Relaxed structures: F-43m BeS(110) on Aea2 Si2CN4(100)

4 cells of BeS(110) on 2 of Si2CN4(100), with [001] along [001]; the film is strained by +1.3% and −0.6% in the plane and +0.2% along its normal. The learned potential PET-MAD placed the film on the substrate, for up to three pairs of terminations. DFT then relaxed up to 6 Å on each side of the interface, with the rest of the substrate held and the rest of the film rigid, and the same atoms of each slab alone.

The strained slab of F-43m BeS(110) alone (44 Be and 44 S atoms), relaxed in r2SCAN+rVV10:
88
Lattice="4.8351 0 0 0 13.9368 0 0 0 30.72" pbc="T T F"
S 2.547 0.767 6.676
S 2.547 4.25 6.676
S 2.547 7.735 6.677
S 2.547 11.22 6.676
Be 1.617 2.509 7.139
Be 1.617 5.993 7.139
Be 1.617 9.477 7.139
Be 1.616 12.962 7.139
Be 3.71 0.766 8.418
Be 3.71 4.251 8.418
Be 3.71 7.735 8.419
Be 3.71 11.219 8.418
S 0.079 2.509 8.481
S 0.079 5.993 8.481
S 0.079 9.477 8.481
S 0.079 12.961 8.481
S 2.508 0.767 10.19
Be 1.3 2.509 10.213
S 2.508 4.251 10.19
Be 1.3 5.993 10.213
S 2.508 7.735 10.19
Be 1.3 9.477 10.214
S 2.508 11.219 10.19
Be 1.3 12.961 10.213
Be 3.713 0.766 11.914
S 0.08 2.509 11.914
Be 3.713 4.25 11.914
S 0.08 5.993 11.914
Be 3.713 7.734 11.914
S 0.08 9.477 11.914
Be 3.713 11.218 11.914
S 0.08 12.961 11.914
S 2.498 0.766 13.637
Be 1.295 2.508 13.637
S 2.498 4.251 13.637
Be 1.295 5.992 13.637
S 2.498 7.735 13.637
Be 1.295 9.476 13.637
S 2.498 11.219 13.637
Be 1.295 12.96 13.637
Be 3.713 0.766 15.36
S 0.08 2.509 15.36
Be 3.713 4.25 15.36
S 0.08 5.993 15.36
Be 3.713 7.734 15.36
S 0.08 9.477 15.36
Be 3.713 11.218 15.36
S 0.08 12.961 15.36
S 2.498 0.766 17.083
Be 1.295 2.508 17.083
S 2.498 4.251 17.083
Be 1.295 5.992 17.083
S 2.498 7.735 17.083
Be 1.295 9.476 17.083
S 2.498 11.219 17.083
Be 1.295 12.96 17.083
Be 3.713 0.766 18.806
S 0.08 2.509 18.806
Be 3.713 4.25 18.806
S 0.08 5.993 18.806
Be 3.713 7.734 18.806
S 0.08 9.477 18.806
Be 3.713 11.218 18.806
S 0.08 12.961 18.806
S 2.506 0.765 20.53
Be 1.3 2.507 20.5
S 2.506 4.25 20.53
Be 1.3 5.992 20.5
S 2.506 7.734 20.53
Be 1.3 9.476 20.5
S 2.506 11.218 20.53
Be 1.3 12.96 20.5
S 0.08 2.507 22.231
S 0.08 5.992 22.231
S 0.08 9.476 22.231
S 0.08 12.96 22.231
Be 3.714 0.765 22.286
Be 3.714 4.249 22.286
Be 3.714 7.733 22.286
Be 3.714 11.217 22.286
Be 1.637 2.506 23.553
Be 1.637 5.991 23.553
Be 1.637 9.475 23.553
Be 1.637 12.959 23.553
S 2.559 0.764 24.035
S 2.559 4.248 24.035
S 2.559 7.732 24.035
S 2.559 11.216 24.035
